Relaxed point defects in Ba3ZnO4 (R-3c)

Each is one defect in a periodic cell, named by the atoms that it adds and removes. Nearby atoms may have rearranged, and its site needn't be the most stable one. Unless it was free, the lattice is the bulk crystal's, which may come from another functional.

One interstitial Ru atom (Ba24O32RuZn8, charge +2, atomic moments summing to 1.9 μB), relaxed in r2SCAN:
65
Lattice="0 9.1273 5.5114 7.9045 -4.5636 5.5114 7.9045 4.5636 -5.5114" pbc="T T T"
O 7.919 4.561 -5.495
O 8 9.084 -2.487
Ba 6.243 1.784 -1.378
Ba 11.203 4.464 -1.392
O 6.027 4.609 -1.384
Zn 7.901 4.558 -1.372
Ba 6.221 7.387 -1.403
O 8.859 2.94 -1.341
O 8.909 6.149 -1.347
O 7.875 0.041 0.084
O 11.937 6.556 0.295
Ba 5.537 -0.544 1.312
O 5.826 2.339 1.343
O 13.814 2.359 1.322
O 6.901 10.777 1.332
Ba 13.447 -0.508 1.374
O 3.036 0.641 1.431
O 10.917 0.842 1.404
Ba 0.813 2.088 1.443
Zn 3.958 2.289 1.379
Ba 8.571 2.294 1.351
Zn 11.952 2.399 1.411
O 2.99 3.908 1.393
Ba 5.518 5.117 1.366
Ba 9.196 6.321 1.367
O 6.857 7.552 1.364
O 9.728 9.084 1.393
Ba 4.633 9.187 1.378
Zn 7.848 9.161 1.351
Ba 9.502 11.911 1.352
O 10.949 4.057 1.541
Ru 12.127 5.615 1.926
O 11.839 -2.228 2.759
O 7.813 4.572 2.782
O 11.818 11.361 2.78
O 6.055 -0.005 3.828
Zn 7.951 -0.027 3.762
O 12.629 5.201 3.807
O 4.854 8.479 4.028
Ba 6.303 -2.848 4.107
O 8.82 -1.64 4.132
Ba 11.125 0.015 4.139
Ba 6.262 2.857 4.071
Zn 3.947 6.837 4.148
Ba 15.074 6.861 4.125
Zn 11.652 6.955 4.067
Ba 2.326 9.669 4.121
O 8.752 1.63 4.165
Ba 2.279 4.021 4.184
Ba 10.067 4.045 4.217
O 4.842 5.178 4.213
O 2.067 6.836 4.158
Ba 7.132 6.875 4.184
O 12.758 8.444 4.194
Ba 10.164 9.693 4.158
O 9.814 6.811 4.301
O 11.82 2.337 5.517
Ba 6.745 0.296 6.42
O 6.96 2.899 6.928
Zn 7.869 4.548 6.924
Ba 4.619 4.628 6.94
O 6.927 6.167 6.886
Ba 9.522 7.377 6.89
Ba 9.732 1.842 6.981
O 9.754 4.556 6.954

One interstitial Ru atom (Ba24O32RuZn8, atomic moments summing to 1.8 μB), loosely relaxed in r2SCAN:
65
Lattice="0 9.1273 5.5114 7.9045 -4.5636 5.5114 7.9045 4.5636 -5.5114" pbc="T T T"
O 3.975 2.335 -2.738
O 6.062 4.597 -1.357
Ba 6.466 7.378 -1.361
Ba 6.295 1.784 -1.326
O 8.867 2.916 -1.324
Zn 7.943 4.55 -1.325
Ba 11.16 4.502 -1.322
O 8.925 6.155 -1.338
O 7.888 0.023 0.034
O 13.92 2.235 1.206
O 10.972 0.61 1.27
O 3.056 3.982 1.335
Ba 13.608 5.046 1.345
Ba 13.524 -0.569 1.381
Ba 5.567 -0.521 1.424
Ba 0.749 2.253 1.363
Zn 3.953 2.329 1.372
O 5.834 2.309 1.396
Ba 8.714 2.311 1.447
O 11.098 3.935 1.404
Ba 5.61 5.131 1.352
O 6.909 7.535 1.41
Zn 7.91 9.124 1.411
O 9.787 9.081 1.385
Ba 4.614 9.196 1.374
O 6.978 10.757 1.409
Ba 9.543 11.927 1.398
O 3.051 0.681 1.461
Zn 12.039 2.177 1.505
Ba 9.615 6.267 1.458
O 7.805 4.609 2.552
O 11.843 11.376 2.727
O 0.085 4.551 2.751
Ru 11.594 3.609 3.486
O 5.977 -0.026 4.097
Ba 11.16 0.119 4.088
Ba 6.128 2.74 4.1
O 4.908 5.218 4.135
O 12.903 5.238 4.138
Zn 11.791 6.774 4.147
Ba 7.117 6.993 4.139
O 12.783 8.39 4.103
O 4.88 8.478 4.141
Ba 6.252 -2.851 4.156
O 8.846 -1.624 4.156
Zn 7.858 -0.04 4.162
O 8.704 1.622 4.218
Ba 2.355 4.004 4.168
O 2.081 6.788 4.198
Zn 3.949 6.84 4.172
Ba 15.129 6.85 4.17
O 9.916 6.851 4.227
Ba 10.246 9.649 4.176
Ba 2.375 9.696 4.216
Ba 9.266 4.217 4.583
O 11.801 2.546 5.276
O 3.985 2.272 5.519
O 0.036 9.081 5.48
O 7.009 2.936 6.939
Ba 4.667 4.556 6.908
O 6.962 6.23 6.9
Ba 9.535 1.715 6.973
Ba 9.52 7.429 6.963
Zn 7.842 4.603 7.183
O 9.739 4.584 7.22

One interstitial Ru atom (Ba24O32RuZn8, charge -2), loosely relaxed in r2SCAN:
65
Lattice="0 9.1273 5.5114 7.9045 -4.5636 5.5114 7.9045 4.5636 -5.5114" pbc="T T T"
O 3.968 2.353 -2.66
O 7.919 9.114 -2.661
O 8.778 2.953 -1.488
Ba 11.195 4.612 -1.458
Ba 6.285 1.817 -1.362
O 6.008 4.638 -1.376
Zn 7.897 4.614 -1.399
O 8.864 6.215 -1.415
Ba 6.148 7.469 -1.411
O 7.899 0.086 0.041
O 3.896 6.832 0.243
O 10.778 3.786 0.922
O 13.854 2.189 1.199
Ba 13.452 -0.559 1.335
Ba 5.559 -0.539 1.319
O 3.007 0.674 1.341
O 5.821 2.345 1.337
O 10.975 0.688 1.406
Ba 0.708 2.233 1.388
Zn 3.946 2.308 1.365
Ba 8.656 2.321 1.393
O 2.981 3.921 1.39
Ba 5.588 5.15 1.368
Ba 9.517 6.328 1.374
O 6.939 7.524 1.414
Zn 7.904 9.128 1.38
O 9.788 9.108 1.383
O 6.985 10.765 1.393
Ba 9.523 11.923 1.357
Zn 11.972 2.335 1.519
Ba 4.639 9.159 1.454
Ru 11.802 4.715 2.452
O 7.896 4.617 2.735
O 6.056 -0.022 3.856
Zn 11.745 6.802 3.879
Zn 7.937 -0.009 4.027
Ba 6.266 2.863 4.018
Ba 6.257 -2.853 4.074
Ba 11.17 0.081 4.143
O 8.84 1.634 4.093
Ba 2.316 4.038 4.135
O 4.917 5.241 4.122
O 2.074 6.837 4.15
Ba 14.964 6.791 4.114
Zn 3.954 6.85 4.142
Ba 7.21 6.905 4.136
O 12.741 8.459 4.131
O 8.85 -1.637 4.167
O 4.884 8.487 4.161
Ba 2.33 9.691 4.169
Ba 10.26 9.718 4.173
O 9.853 6.97 4.324
Ba 9.948 4.099 4.43
O 12.707 5.19 4.476
O 4.006 2.342 5.225
Ba 6.113 0.495 6.531
O 7.023 2.988 6.883
Ba 4.644 4.447 6.889
O 6.972 6.238 6.861
Ba 9.582 7.443 6.918
Ba 9.563 1.768 6.999
Zn 7.912 4.627 6.971
O 9.79 4.635 7.1
O 3.95 6.804 8.179
O 7.898 4.515 10.966

One interstitial Ru atom (Ba24O32RuZn8, charge -4), relaxed in r2SCAN:
65
Lattice="0 9.1273 5.5114 7.9045 -4.5636 5.5114 7.9045 4.5636 -5.5114" pbc="T T T"
O 3.963 2.345 -2.433
O 8.754 2.853 -1.561
Ba 11.19 4.542 -1.537
O 8.964 6.113 -1.495
Zn 7.962 4.533 -1.382
Ba 6.284 1.792 -1.311
Ba 6.487 7.29 -1.287
O 6.076 4.567 -1.242
O 7.879 0.059 0.136
O 10.843 3.653 0.713
Ba 13.679 4.906 1.145
O 3.006 0.691 1.302
O 13.835 2.175 1.262
Zn 3.931 2.332 1.332
O 9.84 9.026 1.314
Ba 9.488 11.821 1.323
Ba 5.573 -0.568 1.366
Ba 13.406 -0.531 1.396
Ba 0.676 2.232 1.364
O 5.808 2.321 1.395
Ba 8.739 2.305 1.424
O 3.019 3.978 1.408
Ba 5.633 5.126 1.411
Zn 7.971 9.008 1.444
O 7.018 10.647 1.426
O 10.941 0.664 1.542
O 6.94 7.457 1.519
Ba 9.938 6.104 1.616
Ba 4.652 9.139 1.554
Zn 11.889 2.535 1.993
O 7.887 4.561 2.639
O 0.043 4.54 2.763
O 12.309 6.082 2.77
O 6.047 -0.035 3.928
Ru 12.13 4.296 3.947
Zn 7.923 -0.067 4.062
Ba 6.25 2.779 4.086
O 4.918 5.162 4.14
Ba 14.833 6.773 4.124
Ba 6.19 -2.847 4.17
O 8.835 -1.681 4.201
Ba 11.199 0.203 4.177
O 8.782 1.581 4.228
Ba 2.348 3.954 4.176
O 2.09 6.76 4.172
Zn 3.97 6.777 4.23
Ba 7.214 6.9 4.174
O 9.756 7.086 4.202
O 12.726 8.599 4.25
Ba 2.321 9.654 4.222
O 4.882 8.423 4.254
Ba 10.303 9.752 4.298
Ba 9.62 4.115 4.581
Zn 11.724 6.777 4.559
O 4.011 2.251 5.228
O 15.782 9.025 5.475
O 11.866 2.499 5.595
O 7.029 2.906 6.896
O 6.95 6.213 6.933
Ba 9.612 7.412 6.972
Ba 9.534 1.735 7.055
Ba 4.618 4.271 7.069
Zn 7.843 4.59 7.079
O 9.731 4.575 7.226
O 3.924 6.76 8.113

One interstitial Ru atom (Ba24O32RuZn8, charge -3, atomic moments summing to 0.5 μB), relaxed in r2SCAN:
65
Lattice="0 9.1273 5.5114 7.9045 -4.5636 5.5114 7.9045 4.5636 -5.5114" pbc="T T T"
O 7.893 9.119 -2.715
O 3.964 2.369 -2.634
O 8.789 2.961 -1.482
Ba 11.18 4.589 -1.528
O 8.868 6.213 -1.462
Ba 6.298 1.831 -1.353
O 6.014 4.637 -1.357
Zn 7.898 4.618 -1.407
Ba 6.167 7.47 -1.374
O 7.901 0.106 0.036
O 3.892 6.84 0.34
O 10.882 3.881 0.876
Ba 13.86 5.041 1.01
O 13.856 2.174 1.127
Ba 5.582 -0.538 1.305
Ba 13.442 -0.55 1.312
O 3.013 0.684 1.304
O 10.966 0.662 1.34
O 5.822 2.348 1.335
Ba 9.602 6.265 1.337
O 9.795 9.092 1.333
Ba 9.507 11.899 1.329
Ba 0.673 2.252 1.37
Zn 3.943 2.324 1.352
Ba 8.75 2.366 1.387
O 2.972 3.931 1.377
Ba 5.586 5.15 1.377
O 6.938 7.517 1.442
Zn 7.913 9.11 1.386
O 7.01 10.76 1.438
Ba 4.637 9.148 1.501
Zn 11.961 2.33 1.642
O 7.911 4.61 2.707
Ru 11.841 4.604 2.691
O 6.041 -0.034 3.841
Zn 11.741 6.83 3.837
Zn 7.916 -0.011 4.043
Ba 6.282 2.842 4.006
Ba 6.237 -2.856 4.06
Ba 11.177 0.134 4.143
O 8.83 1.625 4.105
Ba 2.312 4.02 4.107
O 4.926 5.235 4.112
O 2.079 6.821 4.149
Zn 3.959 6.843 4.138
Ba 14.94 6.786 4.104
Ba 7.228 6.905 4.124
O 12.745 8.495 4.146
O 8.839 -1.636 4.163
O 4.885 8.484 4.183
Ba 2.316 9.699 4.181
Ba 10.269 9.711 4.177
O 9.849 6.988 4.361
Ba 9.901 4.115 4.475
O 12.779 5.255 4.591
O 4.009 2.328 5.127
O 6.968 6.239 6.838
O 6.99 2.979 6.882
Ba 4.634 4.455 6.862
Ba 9.568 7.454 6.93
Ba 9.528 1.762 6.994
Zn 7.896 4.619 6.96
O 9.771 4.636 7.15
O 3.938 6.792 8.12
O 7.901 4.495 10.96

One interstitial Ru atom (Ba24O32RuZn8, charge +1, atomic moments summing to 0.9 μB), loosely relaxed in r2SCAN:
65
Lattice="0 9.1273 5.5114 7.9045 -4.5636 5.5114 7.9045 4.5636 -5.5114" pbc="T T T"
Ba 6.484 7.363 -1.367
Ba 6.289 1.778 -1.33
O 8.864 2.915 -1.323
Zn 7.935 4.546 -1.326
Ba 11.153 4.513 -1.341
O 6.049 4.612 -1.344
O 8.919 6.154 -1.332
O 7.89 0.013 0.043
O 11.891 6.797 0.033
O 13.926 2.244 1.227
O 10.97 0.664 1.35
O 3.076 3.999 1.312
Ba 13.699 5.066 1.267
Ba 13.527 -0.575 1.381
Ba 5.559 -0.529 1.424
Ba 0.766 2.244 1.364
Zn 3.951 2.33 1.374
O 5.832 2.311 1.398
Ba 8.648 2.278 1.423
Ba 5.653 5.105 1.374
O 6.885 7.525 1.394
Zn 7.893 9.118 1.416
O 9.771 9.071 1.407
Ba 4.604 9.206 1.405
O 6.954 10.748 1.411
Ba 9.534 11.901 1.406
O 3.051 0.683 1.483
Zn 12.067 2.195 1.482
O 11.03 3.888 1.452
Ba 9.578 6.284 1.464
O 7.804 4.59 2.594
O 0.086 4.554 2.733
O 11.873 -2.217 2.772
O 11.846 11.357 2.76
Ru 11.68 3.884 3.364
O 6.004 -0.029 4.097
Zn 7.89 -0.038 4.132
Ba 11.161 0.088 4.091
Ba 6.115 2.743 4.089
O 4.904 5.202 4.14
Zn 11.756 6.749 4.142
Ba 7.107 6.989 4.149
O 12.773 8.344 4.126
O 4.875 8.47 4.137
Ba 6.269 -2.842 4.156
O 8.866 -1.628 4.161
O 8.744 1.624 4.167
Ba 2.364 3.993 4.184
O 12.93 5.207 4.184
O 2.08 6.775 4.191
Zn 3.95 6.828 4.178
Ba 15.137 6.842 4.193
Ba 10.25 9.64 4.183
Ba 2.373 9.681 4.234
O 9.891 6.837 4.264
Ba 9.28 4.182 4.615
O 11.703 2.749 5.031
O 0.026 9.081 5.478
O 7.037 2.92 6.924
Ba 4.668 4.531 6.918
O 6.966 6.212 6.902
Ba 9.541 1.701 6.996
Ba 9.513 7.416 6.969
Zn 7.843 4.594 7.213
O 9.738 4.579 7.227
